Relaxed surfaces of CuPd7O12 (P2/m)

Miller indices refer to the conventional cell with roughly a = 6.1 Å, b = 3.0 Å, c = 12.6 Å, beta = 107.4°. A slab's termination, or an adsorbate's site, needn't be the most stable one. Unless it was free, the lattice is the bulk crystal's, which may come from another functional.

A (001) slab with OH added as an adsorbate (Cu2HO25Pd14, net moment 1.2 μB), relaxed in RPBE with the first 20 atoms held:
42
Lattice="6.2795 0 0 0 6.3144 0 0 0 24.7764" pbc="T T F"
O 0 3.514 5.916
O 3.14 3.514 5.916
O 1.57 0.787 6.258
O 4.71 0.787 6.258
Pd 1.57 2.827 6.969
Pd 4.71 2.827 6.969
Pd 0 6.008 7.005
Pd 3.14 6.008 7.005
O 1.57 4.841 7.784
O 4.71 4.841 7.784
O 0 2.1 8.046
O 3.14 2.1 8.046
O 0 6.259 9.583
O 3.14 6.259 9.583
Pd 0 1.883 10.021
Pd 3.14 1.883 10.021
Pd 1.57 5.04 10.021
Pd 4.71 5.04 10.021
O 0 3.821 10.46
O 3.14 3.821 10.46
O 0 1.691 12.003
O 3.14 1.669 12.002
O 1.572 5.265 12.241
O 4.708 5.265 12.241
Pd 0 4.11 13.031
Pd 3.14 4.114 13.024
Pd 1.573 0.969 13.085
Pd 4.707 0.969 13.085
O 1.582 3.011 13.825
O 4.697 3.011 13.825
O 3.14 0.224 14.185
O 0 0.263 14.188
O 0 4.46 15.729
Cu 0 0.078 16.072
Cu 3.14 0.125 16.105
Pd 1.583 3.23 16.215
Pd 4.696 3.23 16.215
O 3.14 4.57 16.383
O 0 1.966 16.506
O 3.14 1.949 16.644
O 0 6.02 17.859
H 0 0.585 18.283
